Relaxed structures from a DFT study of these cases:
- Mo(CO)6 adsorbed on a full inhibitor layer of benzenethiol (bound by PhSH + OH* → C6H5S* + H2O; 2.7 per nm²) on amorphous Al2O3 with 7.2 OH per nm²
- the reaction [C6H5S]* + Mo(CO)6 → [C6H5S]Mo(CO)5* + CO at a full inhibitor layer of benzenethiol (bound by PhSH + OH* → C6H5S* + H2O; 2.7 per nm²) on amorphous Al2O3 with 7.2 OH per nm²
- the reaction Mo(CO)6 → Mo(CO)5* + CO at a full inhibitor layer of benzenethiol (bound by PhSH + OH* → C6H5S* + H2O; 2.7 per nm²) on amorphous Al2O3 with 7.2 OH per nm²
- Mo(CO)6 adsorbed on a full inhibitor layer of benzenethiol (bound by PhSH + OH* → C6H5S* + H2O; 2.7 per nm²), less one molecule per cell, on amorphous Al2O3 with 7.2 OH per nm²
- the reaction [C6H5S]* + Mo(CO)6 → [C6H5S]Mo(CO)5* + CO at a full inhibitor layer of benzenethiol (bound by PhSH + OH* → C6H5S* + H2O; 2.7 per nm²), less one molecule per cell, on amorphous Al2O3 with 7.2 OH per nm²
- the reaction Mo(CO)6 → Mo(CO)5* + CO at a full inhibitor layer of benzenethiol (bound by PhSH + OH* → C6H5S* + H2O; 2.7 per nm²), less one molecule per cell, on amorphous Al2O3 with 7.2 OH per nm²

They can include metastable forms and reference structures, such as a clean host or a free molecule. Learned potentials proposed many of the starting structures, and made any amorphous part.

A slab (Al36C18H26O58S3), relaxed in r2SCAN+rVV10 with the first 52 atoms held:
141
Lattice="10.3634 0 0 -0.0736 10.699 0 0 0 30" pbc="T T F"
H 0.559 4.656 6
H 9.607 0.713 6.199
H 5.632 10.403 6.731
O 0.467 5.129 6.829
O 9.748 10.666 6.761
H 9.216 6.821 7.071
O 5.081 10.394 7.52
H 5.85 3.325 7.611
H 1.074 0.032 7.696
O 8.667 6.339 7.703
O 9.895 2.857 7.856
O 7.309 9.059 7.923
O 7.394 1.112 8.008
O 5.21 2.731 8.013
O 2.407 3.369 8.13
Al 9.449 4.684 8.081
Al 1.776 5.05 8.104
O 2.843 6.349 8.106
Al 8.641 10.293 8.097
O 1.708 0.529 8.281
Al 1.059 2.227 8.485
Al 5.694 1.061 8.626
O 7.882 4.029 8.639
O 9.609 8.793 8.656
Al 8.473 2.212 8.85
Al 5.698 9.097 8.78
Al 8.071 7.672 8.858
O 3.776 9.044 9.201
Al 3.864 3.176 9.336
O 0.419 4.942 9.326
O 9.387 0.712 9.424
Al 3.141 7.388 9.432
O 4.031 1.361 9.509
O 6.329 7.542 9.528
Al 2.936 10.63 9.5
O 5.972 10.427 9.972
Al 6.879 4.149 10.114
O 0.801 2.328 10.245
O 5.134 4.168 10.174
Al 10.305 8.272 10.16
O 1.593 7.613 10.329
O 9.011 7.104 10.36
O 7.605 2.534 10.503
O 2.728 4.054 10.619
Al 0.226 0.58 10.739
O 4.096 6.629 10.674
Al 0.954 4.024 10.781
O 1.936 10.629 10.955
O 7.274 5.504 11.122
Al 5.875 6.843 11.183
O 9.971 9.604 11.252
Al 4.009 4.947 11.604
Al 5.901 10.102 11.631
Al 8.887 5.929 11.693
O 10.06 4.546 11.956
Al 7.998 1.811 12.087
Al 1.989 7.272 12.082
O 9.734 1.332 12.217
O 6.39 8.441 12.194
O 4.399 10.538 12.447
O 6.9 0.519 12.592
O 2.475 5.655 12.568
O 5.235 5.975 12.624
O 0.279 7.451 12.687
Al 2.566 10.406 12.718
O 4.487 3.581 12.77
Al 10.092 9.145 12.904
O 2.738 8.534 13.054
O 7.568 3.108 13.153
O 2.279 1.456 13.297
O 8.625 5.954 13.488
O 0.871 10.24 13.561
Al 0.386 1.224 13.717
Al 3.466 2.601 13.825
Al 5.977 3.344 13.782
Al 9.713 4.387 13.808
Al 7.073 8.515 13.879
Al 5.342 0.253 13.991
O 8.824 8.652 13.998
Al 2.276 5.375 14.316
Al 5.123 6.158 14.328
O 0.303 2.92 14.396
O 5.037 1.91 14.475
O 0.561 5.526 14.527
Al 9.978 7.053 14.47
H 1.263 3.269 14.692
O 2.611 3.753 14.801
O 6.497 7.149 14.795
O 6.563 9.979 14.806
O 3.718 10.089 14.772
O 9.356 0.956 14.936
O 6.026 4.724 14.918
O 3.489 6.598 14.871
Al 2.852 8.366 14.921
Al 7.63 5.641 15.048
O 1.02 8.042 15.23
O 8.618 4.14 15.255
H 3.544 10.525 15.631
Al 8.04 0.011 15.667
Al 9.055 2.541 15.83
O 8.875 6.667 15.913
O 7.456 1.624 16.241
H 0.908 8.2 16.183
H 8.662 7.468 16.442
H 1.666 0.168 16.93
H 6.752 1.82 16.871
H 2.231 2.566 17.191
S 8.963 9.416 17.207
C 2.644 0.462 17.304
H 7.414 4.117 17.339
S 3.239 8.454 17.253
C 2.952 1.809 17.467
C 3.514 10.166 17.623
S 10.055 2.732 17.829
C 4.171 2.193 18.011
H 4.4 3.243 18.146
C 4.727 10.566 18.199
C 5.076 1.215 18.408
C 7.617 4.04 18.4
H 5.449 9.81 18.48
H 7.428 7.377 18.575
C 8.053 9.434 18.736
H 6.005 1.499 18.896
C 8.793 3.43 18.854
H 5.792 5.035 18.918
H 8.661 0.761 19.193
C 7.416 8.276 19.181
C 6.69 4.559 19.298
C 8.056 10.578 19.532
C 9.006 3.36 20.238
C 6.76 8.278 20.405
H 9.912 2.892 20.606
C 6.908 4.475 20.667
H 6.262 7.377 20.74
C 7.39 10.572 20.751
C 8.076 3.876 21.128
C 6.737 9.426 21.189
H 7.459 0.773 21.355
H 6.18 4.868 21.365
H 6.215 9.425 22.138
H 8.267 3.808 22.193

A slab (Al36C24H26MoO64S3), relaxed in r2SCAN+rVV10 with the first 52 atoms held:
154
Lattice="10.3634 0 0 -0.0736 10.699 0 0 0 30" pbc="T T F"
H 0.559 4.656 6
H 9.607 0.713 6.199
H 5.632 10.403 6.731
O 0.467 5.129 6.829
O 9.748 10.666 6.761
H 9.216 6.821 7.071
O 5.081 10.394 7.52
H 5.85 3.325 7.611
H 1.074 0.032 7.696
O 8.667 6.339 7.703
O 9.895 2.857 7.856
O 7.309 9.059 7.923
O 7.394 1.112 8.008
O 5.21 2.731 8.013
O 2.407 3.369 8.13
Al 9.449 4.684 8.081
Al 1.776 5.05 8.104
O 2.843 6.349 8.106
Al 8.641 10.293 8.097
O 1.708 0.529 8.281
Al 1.059 2.227 8.485
Al 5.694 1.061 8.626
O 7.882 4.029 8.639
O 9.609 8.793 8.656
Al 8.473 2.212 8.85
Al 5.698 9.097 8.78
Al 8.071 7.672 8.858
O 3.776 9.044 9.201
Al 3.864 3.176 9.336
O 0.419 4.942 9.326
O 9.387 0.712 9.424
Al 3.141 7.388 9.432
O 4.031 1.361 9.509
O 6.329 7.542 9.528
Al 2.936 10.63 9.5
O 5.972 10.427 9.972
Al 6.879 4.149 10.114
O 0.801 2.328 10.245
O 5.134 4.168 10.174
Al 10.305 8.272 10.16
O 1.593 7.613 10.329
O 9.011 7.104 10.36
O 7.605 2.534 10.503
O 2.728 4.054 10.619
Al 0.226 0.58 10.739
O 4.096 6.629 10.674
Al 0.954 4.024 10.781
O 1.936 10.629 10.955
O 7.274 5.504 11.122
Al 5.875 6.843 11.183
O 9.971 9.604 11.252
Al 4.009 4.947 11.604
Al 5.911 10.098 11.631
Al 8.879 5.939 11.717
O 10.051 4.558 11.949
Al 8.021 1.816 12.087
Al 1.991 7.261 12.078
O 9.745 1.319 12.208
O 6.412 8.446 12.21
O 4.409 10.53 12.463
O 6.893 0.541 12.588
O 2.495 5.656 12.582
O 5.233 5.981 12.616
O 4.53 3.558 12.738
O 0.284 7.449 12.685
Al 2.572 10.403 12.689
Al 10.102 9.142 12.905
O 2.749 8.535 13.035
O 7.646 3.115 13.181
O 2.314 1.435 13.309
O 8.609 5.952 13.528
O 0.891 10.234 13.55
Al 0.405 1.22 13.702
Al 3.507 2.592 13.808
Al 6.021 3.345 13.759
Al 9.654 4.397 13.814
Al 7.101 8.5 13.904
Al 5.405 0.251 13.979
O 8.853 8.656 14.025
O 0.296 2.933 14.324
Al 2.282 5.363 14.334
Al 5.152 6.15 14.317
O 5.083 1.903 14.467
O 0.564 5.518 14.505
Al 9.99 7.041 14.47
H 1.23 3.269 14.647
O 2.65 3.741 14.771
O 6.494 7.159 14.829
O 3.835 9.984 14.827
O 6.629 9.995 14.816
O 9.382 0.954 14.91
O 6.032 4.709 14.884
O 3.515 6.61 14.878
Al 2.886 8.347 14.876
O 1.08 8.044 15.238
Al 7.606 5.637 15.256
O 8.64 4.144 15.353
Al 8.102 0.014 15.691
H 3.76 10.39 15.712
Al 9.133 2.535 15.828
O 8.943 6.685 15.928
H 0.836 8.396 16.111
O 7.553 1.622 16.315
H 8.76 7.42 16.549
H 2.092 0.414 16.933
H 6.79 1.831 16.868
H 2.893 2.719 17.195
O 1.941 5.183 17.168
S 9.028 9.363 17.188
C 3.079 0.597 17.348
O 6.706 5.775 17.267
S 3.228 8.565 17.38
C 3.52 1.902 17.529
S 0.183 2.4 17.545
C 3.804 10.206 17.733
C 2.781 5.65 17.791
C 5.738 6.128 17.823
H 7.951 3.7 18.149
C 4.724 2.145 18.177
H 5.047 3.163 18.36
C 5.023 10.46 18.367
C 5.487 1.071 18.627
H 8.526 1.103 18.743
H 5.66 9.638 18.669
C 9.98 3.453 18.836
C 8.668 3.927 18.93
Mo 4.152 6.656 18.917
C 8.857 9.706 18.92
H 6.399 1.245 19.184
C 8.672 0.278 19.423
H 9.334 7.659 19.41
H 1.539 3.401 19.8
C 9.119 8.65 19.796
C 0.521 3.768 19.858
C 8.271 4.694 20.018
C 1.642 0.019 20.112
C 4.462 5.107 20.096
H 7.25 5.055 20.073
C 2.608 7.184 20.21
C 5.355 7.736 20.176
C 8.665 0.495 20.795
O 1.942 0.845 20.819
O 4.616 4.206 20.8
C 0.113 4.524 20.948
C 9.169 4.991 21.036
O 1.809 7.433 20.983
O 5.981 8.271 20.97
H 8.472 1.494 21.17
C 9.127 8.882 21.164
H 0.825 4.746 21.735
C 8.86 10.148 21.67
H 9.346 8.061 21.835
H 8.849 5.574 21.891
H 8.866 10.32 22.739

A slab (Al36C23H26MoO63S3), relaxed in r2SCAN+rVV10 with the first 52 atoms held:
152
Lattice="10.3634 0 0 -0.0736 10.699 0 0 0 30" pbc="T T F"
H 0.559 4.656 6
H 9.607 0.713 6.199
H 5.632 10.403 6.731
O 0.467 5.129 6.829
O 9.748 10.666 6.761
H 9.216 6.821 7.071
O 5.081 10.394 7.52
H 5.85 3.325 7.611
H 1.074 0.032 7.696
O 8.667 6.339 7.703
O 9.895 2.857 7.856
O 7.309 9.059 7.923
O 7.394 1.112 8.008
O 5.21 2.731 8.013
O 2.407 3.369 8.13
Al 9.449 4.684 8.081
Al 1.776 5.05 8.104
O 2.843 6.349 8.106
Al 8.641 10.293 8.097
O 1.708 0.529 8.281
Al 1.059 2.227 8.485
Al 5.694 1.061 8.626
O 7.882 4.029 8.639
O 9.609 8.793 8.656
Al 8.473 2.212 8.85
Al 5.698 9.097 8.78
Al 8.071 7.672 8.858
O 3.776 9.044 9.201
Al 3.864 3.176 9.336
O 0.419 4.942 9.326
O 9.387 0.712 9.424
Al 3.141 7.388 9.432
O 4.031 1.361 9.509
O 6.329 7.542 9.528
Al 2.936 10.63 9.5
O 5.972 10.427 9.972
Al 6.879 4.149 10.114
O 0.801 2.328 10.245
O 5.134 4.168 10.174
Al 10.305 8.272 10.16
O 1.593 7.613 10.329
O 9.011 7.104 10.36
O 7.605 2.534 10.503
O 2.728 4.054 10.619
Al 0.226 0.58 10.739
O 4.096 6.629 10.674
Al 0.954 4.024 10.781
O 1.936 10.629 10.955
O 7.274 5.504 11.122
Al 5.875 6.843 11.183
O 9.971 9.604 11.252
Al 4.009 4.947 11.604
Al 5.903 10.101 11.634
Al 8.882 5.937 11.707
O 10.051 4.554 11.943
Al 8.015 1.814 12.088
Al 1.993 7.262 12.083
O 9.741 1.321 12.206
O 6.407 8.449 12.208
O 4.404 10.527 12.476
O 6.89 0.538 12.59
O 2.5 5.659 12.59
O 5.234 5.981 12.62
O 4.529 3.559 12.742
O 0.281 7.444 12.678
Al 2.566 10.402 12.688
Al 10.102 9.137 12.903
O 2.743 8.539 13.046
O 7.629 3.115 13.173
O 2.314 1.429 13.306
O 8.608 5.945 13.512
O 0.885 10.233 13.551
Al 0.401 1.218 13.701
Al 3.504 2.588 13.806
Al 6.013 3.344 13.769
Al 9.675 4.387 13.801
Al 7.099 8.513 13.9
Al 5.398 0.249 13.993
O 8.852 8.643 14.015
O 0.309 2.929 14.318
Al 2.281 5.365 14.348
Al 5.145 6.158 14.323
O 5.077 1.904 14.474
O 0.56 5.52 14.489
Al 9.985 7.039 14.47
H 1.25 3.265 14.642
O 2.647 3.737 14.765
O 6.5 7.16 14.812
O 6.632 10.002 14.823
O 9.374 0.958 14.903
O 6.037 4.718 14.895
O 3.512 6.619 14.888
Al 2.871 8.355 14.894
O 3.849 9.978 14.86
Al 7.624 5.637 15.155
O 1.06 8.038 15.234
O 8.641 4.14 15.322
Al 8.102 0.021 15.704
Al 9.137 2.539 15.827
H 3.801 10.355 15.759
O 8.913 6.668 15.924
H 0.818 8.407 16.103
O 7.573 1.629 16.342
H 8.715 7.439 16.5
H 6.863 1.823 16.966
O 1.829 5.2 17.033
H 2.147 0.572 17.107
S 9.074 9.373 17.167
S 3.088 8.617 17.394
C 3.157 0.658 17.496
S 0.225 2.474 17.513
H 3.095 2.792 17.534
O 6.452 5.945 17.472
C 2.601 5.662 17.747
C 3.687 1.915 17.766
C 3.818 10.195 17.771
H 8.016 3.895 18.035
C 5.481 6.255 18.028
C 5.089 10.315 18.34
C 4.936 2.026 18.367
H 5.328 3.002 18.635
H 5.677 9.429 18.552
C 5.66 0.874 18.666
C 9.95 3.409 18.862
C 8.668 3.963 18.9
C 8.658 9.536 18.889
H 9.253 0.912 19.019
Mo 3.776 6.696 19.019
H 8.173 7.444 19.067
H 6.621 0.946 19.164
C 8.914 0.041 19.564
C 8.279 8.389 19.587
H 1.41 3.114 19.966
C 0.413 3.542 19.985
C 8.217 4.614 20.042
C 2.021 7.118 20.029
H 7.213 5.029 20.058
C 4.068 5.145 20.203
C 4.637 7.92 20.429
O 1.06 7.342 20.599
C 8.69 0.103 20.934
O 4.218 4.229 20.89
C 8.074 8.461 20.958
C 10.32 4.197 21.119
C 9.036 4.73 21.159
O 4.984 8.579 21.296
H 8.829 1.048 21.449
H 7.786 7.567 21.497
C 8.231 9.665 21.634
H 0.611 4.289 21.978
H 8.681 5.231 22.05
H 8.058 9.714 22.702

A slab (Al36C18H22MoO65S2), relaxed in r2SCAN+rVV10 with the first 52 atoms held:
144
Lattice="10.3634 0 0 -0.0736 10.699 0 0 0 30" pbc="T T F"
H 0.559 4.656 6
H 9.607 0.713 6.199
H 5.632 10.403 6.731
O 0.467 5.129 6.829
O 9.748 10.666 6.761
H 9.216 6.821 7.071
O 5.081 10.394 7.52
H 5.85 3.325 7.611
H 1.074 0.032 7.696
O 8.667 6.339 7.703
O 9.895 2.857 7.856
O 7.309 9.059 7.923
O 7.394 1.112 8.008
O 5.21 2.731 8.013
O 2.407 3.369 8.13
Al 9.449 4.684 8.081
Al 1.776 5.05 8.104
O 2.843 6.349 8.106
Al 8.641 10.293 8.097
O 1.708 0.529 8.281
Al 1.059 2.227 8.485
Al 5.694 1.061 8.626
O 7.882 4.029 8.639
O 9.609 8.793 8.656
Al 8.473 2.212 8.85
Al 5.698 9.097 8.78
Al 8.071 7.672 8.858
O 3.776 9.044 9.201
Al 3.864 3.176 9.336
O 0.419 4.942 9.326
O 9.387 0.712 9.424
Al 3.141 7.388 9.432
O 4.031 1.361 9.509
O 6.329 7.542 9.528
Al 2.936 10.63 9.5
O 5.972 10.427 9.972
Al 6.879 4.149 10.114
O 0.801 2.328 10.245
O 5.134 4.168 10.174
Al 10.305 8.272 10.16
O 1.593 7.613 10.329
O 9.011 7.104 10.36
O 7.605 2.534 10.503
O 2.728 4.054 10.619
Al 0.226 0.58 10.739
O 4.096 6.629 10.674
Al 0.954 4.024 10.781
O 1.936 10.629 10.955
O 7.274 5.504 11.122
Al 5.875 6.843 11.183
O 9.971 9.604 11.252
Al 4.009 4.947 11.604
Al 5.909 10.113 11.634
Al 8.881 5.937 11.713
O 10.047 4.551 11.954
Al 8.027 1.821 12.088
Al 1.994 7.262 12.078
O 9.749 1.319 12.217
O 6.389 8.442 12.187
O 4.401 10.531 12.461
O 6.889 0.564 12.577
O 2.464 5.639 12.561
O 5.233 5.976 12.617
O 0.282 7.445 12.688
Al 2.569 10.394 12.703
O 4.52 3.569 12.765
Al 10.09 9.143 12.897
O 2.76 8.521 13.044
O 7.669 3.117 13.207
O 2.297 1.44 13.307
O 8.602 5.94 13.532
O 0.894 10.216 13.541
Al 0.41 1.2 13.715
Al 3.485 2.597 13.822
Al 6.024 3.329 13.776
Al 9.638 4.376 13.813
Al 7.065 8.481 13.871
Al 5.348 0.245 13.997
O 8.815 8.648 13.969
Al 2.255 5.351 14.31
Al 5.139 6.123 14.324
O 0.263 2.912 14.361
O 5.06 1.906 14.48
O 0.537 5.511 14.531
Al 9.981 7.053 14.455
H 1.219 3.254 14.674
O 2.591 3.727 14.787
O 3.494 6.557 14.844
O 6.486 7.14 14.825
O 6.572 9.965 14.762
O 3.745 10.056 14.811
O 9.413 0.884 14.932
O 6.052 4.7 14.894
Al 2.893 8.332 14.896
Al 7.622 5.65 15.212
O 1.063 8.029 15.225
O 8.664 4.161 15.393
Al 8.002 10.644 15.621
H 3.629 10.45 15.697
Al 9.141 2.5 15.808
O 8.901 6.807 15.933
O 7.543 1.592 16.209
H 0.973 8.122 16.185
H 8.614 7.657 16.334
H 6.819 1.794 16.811
O 8.412 9.438 16.803
H 9.953 5.031 17.068
S 3.354 8.294 17.236
H 2.224 0.282 17.274
O 6.863 5.605 17.351
C 3.257 0.349 17.602
H 8.938 9.689 17.566
S 0.028 2.158 17.656
C 3.961 9.883 17.714
H 3.173 2.48 17.788
C 3.788 1.596 17.915
C 0.185 4.93 17.962
C 5.271 10.004 18.197
H 0.304 7.043 18.264
H 5.895 9.121 18.257
C 5.085 1.699 18.409
C 0.545 3.664 18.429
C 6.782 5.789 18.487
C 5.851 0.544 18.568
C 0.596 6.068 18.642
H 5.487 2.668 18.684
H 6.863 0.61 18.957
C 1.335 3.567 19.58
C 1.37 5.974 19.793
O 8.757 8.584 19.822
H 1.613 2.59 19.957
C 8.061 7.711 20.063
C 1.737 4.714 20.253
H 1.69 6.869 20.312
Mo 6.785 6.152 20.479
C 5.125 7.379 20.451
O 4.192 8.023 20.557
C 8.299 4.783 20.772
C 5.515 4.595 20.91
O 9.037 3.959 21.038
O 4.838 3.717 21.18
H 2.329 4.615 21.154
C 6.965 6.609 22.484
O 7.087 6.871 23.586

A slab (Al36C18H22MoO65S2), relaxed in r2SCAN+rVV10 with the first 52 atoms held:
144
Lattice="10.3634 0 0 -0.0736 10.699 0 0 0 30" pbc="T T F"
H 0.559 4.656 6
H 9.607 0.713 6.199
H 5.632 10.403 6.731
O 0.467 5.129 6.829
O 9.748 10.666 6.761
H 9.216 6.821 7.071
O 5.081 10.394 7.52
H 5.85 3.325 7.611
H 1.074 0.032 7.696
O 8.667 6.339 7.703
O 9.895 2.857 7.856
O 7.309 9.059 7.923
O 7.394 1.112 8.008
O 5.21 2.731 8.013
O 2.407 3.369 8.13
Al 9.449 4.684 8.081
Al 1.776 5.05 8.104
O 2.843 6.349 8.106
Al 8.641 10.293 8.097
O 1.708 0.529 8.281
Al 1.059 2.227 8.485
Al 5.694 1.061 8.626
O 7.882 4.029 8.639
O 9.609 8.793 8.656
Al 8.473 2.212 8.85
Al 5.698 9.097 8.78
Al 8.071 7.672 8.858
O 3.776 9.044 9.201
Al 3.864 3.176 9.336
O 0.419 4.942 9.326
O 9.387 0.712 9.424
Al 3.141 7.388 9.432
O 4.031 1.361 9.509
O 6.329 7.542 9.528
Al 2.936 10.63 9.5
O 5.972 10.427 9.972
Al 6.879 4.149 10.114
O 0.801 2.328 10.245
O 5.134 4.168 10.174
Al 10.305 8.272 10.16
O 1.593 7.613 10.329
O 9.011 7.104 10.36
O 7.605 2.534 10.503
O 2.728 4.054 10.619
Al 0.226 0.58 10.739
O 4.096 6.629 10.674
Al 0.954 4.024 10.781
O 1.936 10.629 10.955
O 7.274 5.504 11.122
Al 5.875 6.843 11.183
O 9.971 9.604 11.252
Al 4.009 4.947 11.604
Al 5.872 10.112 11.642
Al 8.888 5.928 11.72
O 10.069 4.554 11.959
Al 8.011 1.808 12.092
Al 2.003 7.279 12.078
O 9.737 1.317 12.196
O 6.367 8.451 12.202
O 4.382 10.544 12.527
O 6.868 0.544 12.588
O 2.488 5.656 12.571
O 5.233 5.979 12.616
O 0.3 7.445 12.67
Al 2.544 10.404 12.671
O 4.503 3.589 12.796
Al 10.106 9.145 12.899
O 2.756 8.547 13.06
O 7.621 3.098 13.187
O 2.311 1.435 13.317
O 8.629 5.933 13.53
O 0.897 10.243 13.526
Al 0.379 1.233 13.713
Al 3.524 2.545 13.798
Al 6.025 3.341 13.804
Al 9.691 4.361 13.845
Al 7.091 8.499 13.88
O 8.834 8.614 13.943
Al 5.416 0.227 14.035
Al 2.27 5.4 14.305
Al 5.169 6.151 14.32
O 0.219 2.892 14.385
Al 9.975 7.046 14.435
O 5.068 1.894 14.495
O 0.571 5.518 14.545
H 1.64 3.347 14.844
O 2.598 3.716 14.8
O 6.509 7.157 14.83
O 6.661 9.981 14.811
O 9.396 0.851 14.888
O 6.038 4.718 14.903
O 3.518 6.565 14.87
Al 2.877 8.331 14.914
O 4.019 9.839 14.972
Al 7.645 5.644 15.234
O 1.045 8.041 15.18
O 8.641 4.156 15.366
Al 9.214 2.507 15.747
Al 8.071 10.644 15.694
O 8.939 6.799 15.93
H 4.218 9.881 15.922
H 0.986 8.033 16.152
O 7.635 1.575 16.329
H 8.686 7.655 16.339
H 2.898 0.417 16.696
O 8.569 9.422 16.823
H 7.183 1.753 17.159
O 6.913 5.647 17.299
S 3.061 8.157 17.322
H 9.277 9.666 17.426
S 0.154 2.52 17.585
C 3.044 0.248 17.757
H 3.167 2.343 18.162
C 6.94 6.297 18.257
C 2.988 9.647 18.275
O 6.038 10.014 18.276
H 7.946 3.548 18.441
C 3.184 1.35 18.594
C 6.297 9.065 18.848
C 9.397 2.023 18.859
C 8.183 2.694 19.066
O 9.947 8.231 19.375
H 0.308 0.445 19.567
C 8.856 7.968 19.583
C 9.726 0.959 19.705
C 3.044 9.5 19.671
Mo 6.909 7.397 19.925
C 3.303 1.189 19.967
C 7.302 2.281 20.056
H 2.991 8.505 20.092
H 6.358 2.8 20.186
C 5.016 6.647 20.239
O 4.011 6.142 20.427
C 3.165 10.604 20.501
H 3.403 2.052 20.613
C 8.852 0.575 20.717
C 7.633 1.22 20.891
C 7.68 5.866 21.055
H 9.06 10.46 21.377
H 3.209 10.458 21.575
H 6.953 0.911 21.674
O 8.139 5.052 21.708
C 6.724 8.529 21.655
O 6.574 9.125 22.615

A slab (Al36C18H22MoO65S2), relaxed in r2SCAN+rVV10 with the first 52 atoms held:
144
Lattice="10.3634 0 0 -0.0736 10.699 0 0 0 30" pbc="T T F"
H 0.559 4.656 6
H 9.607 0.713 6.199
H 5.632 10.403 6.731
O 0.467 5.129 6.829
O 9.748 10.666 6.761
H 9.216 6.821 7.071
O 5.081 10.394 7.52
H 5.85 3.325 7.611
H 1.074 0.032 7.696
O 8.667 6.339 7.703
O 9.895 2.857 7.856
O 7.309 9.059 7.923
O 7.394 1.112 8.008
O 5.21 2.731 8.013
O 2.407 3.369 8.13
Al 9.449 4.684 8.081
Al 1.776 5.05 8.104
O 2.843 6.349 8.106
Al 8.641 10.293 8.097
O 1.708 0.529 8.281
Al 1.059 2.227 8.485
Al 5.694 1.061 8.626
O 7.882 4.029 8.639
O 9.609 8.793 8.656
Al 8.473 2.212 8.85
Al 5.698 9.097 8.78
Al 8.071 7.672 8.858
O 3.776 9.044 9.201
Al 3.864 3.176 9.336
O 0.419 4.942 9.326
O 9.387 0.712 9.424
Al 3.141 7.388 9.432
O 4.031 1.361 9.509
O 6.329 7.542 9.528
Al 2.936 10.63 9.5
O 5.972 10.427 9.972
Al 6.879 4.149 10.114
O 0.801 2.328 10.245
O 5.134 4.168 10.174
Al 10.305 8.272 10.16
O 1.593 7.613 10.329
O 9.011 7.104 10.36
O 7.605 2.534 10.503
O 2.728 4.054 10.619
Al 0.226 0.58 10.739
O 4.096 6.629 10.674
Al 0.954 4.024 10.781
O 1.936 10.629 10.955
O 7.274 5.504 11.122
Al 5.875 6.843 11.183
O 9.971 9.604 11.252
Al 4.009 4.947 11.604
Al 5.905 10.118 11.637
Al 8.88 5.937 11.714
O 10.046 4.551 11.954
Al 8.026 1.823 12.09
Al 1.995 7.261 12.075
O 9.748 1.318 12.217
O 6.384 8.444 12.182
O 4.397 10.529 12.472
O 6.89 0.566 12.578
O 2.461 5.636 12.555
O 5.237 5.972 12.615
O 0.284 7.449 12.685
Al 2.564 10.393 12.703
O 4.523 3.571 12.774
Al 10.088 9.146 12.896
O 2.761 8.519 13.041
O 7.673 3.116 13.217
O 2.295 1.438 13.309
O 8.605 5.944 13.533
O 0.891 10.217 13.544
Al 0.404 1.201 13.717
Al 3.483 2.594 13.824
Al 6.026 3.326 13.792
Al 9.632 4.379 13.817
Al 7.065 8.482 13.864
Al 5.333 0.238 14.013
O 8.813 8.654 13.963
Al 2.256 5.341 14.302
Al 5.148 6.116 14.321
O 0.254 2.913 14.361
Al 9.988 7.054 14.444
O 5.053 1.902 14.488
O 0.54 5.509 14.531
H 1.21 3.253 14.677
O 2.584 3.72 14.787
O 3.499 6.541 14.83
O 6.489 7.143 14.817
O 3.74 10.04 14.834
O 6.563 9.958 14.761
O 9.406 0.887 14.937
O 6.058 4.7 14.912
Al 2.897 8.312 14.889
Al 7.629 5.669 15.239
O 1.07 8.028 15.22
O 8.665 4.176 15.405
Al 7.987 10.652 15.615
H 3.616 10.423 15.724
Al 9.111 2.505 15.801
O 8.93 6.826 15.925
O 7.496 1.608 16.159
H 0.997 8.059 16.185
H 8.644 7.667 16.339
H 6.768 1.808 16.756
O 8.398 9.472 16.823
H 10.027 5.029 17.151
S 3.363 8.185 17.224
O 6.91 5.814 17.304
H 2.046 0.059 17.355
H 8.981 9.758 17.531
C 3.082 0.202 17.645
S 10.323 2.12 17.656
C 3.875 9.799 17.718
H 2.852 2.318 17.834
C 3.536 1.483 17.933
C 5.192 10.008 18.143
C 10.319 4.865 18.178
H 5.877 9.169 18.184
O 3.229 4.701 18.269
C 4.847 1.676 18.355
C 6.475 5.893 18.372
C 5.7 0.582 18.487
H 5.195 2.673 18.593
H 0.003 6.955 18.626
C 0.148 3.567 18.658
H 6.717 0.721 18.841
C 4.049 4.981 19.007
C 0.156 5.954 19.017
C 0.555 3.385 19.984
Mo 5.617 5.649 20.176
O 7.31 2.952 20.341
C 6.677 3.899 20.256
C 0.565 5.775 20.334
H 0.704 2.38 20.362
C 4.604 7.447 20.371
O 4.053 8.41 20.621
C 0.765 4.482 20.81
H 0.72 6.629 20.982
C 7.172 6.548 21.177
O 8.021 7.095 21.708
H 1.078 4.322 21.836
C 4.641 5.018 21.886
O 4.09 4.612 22.796
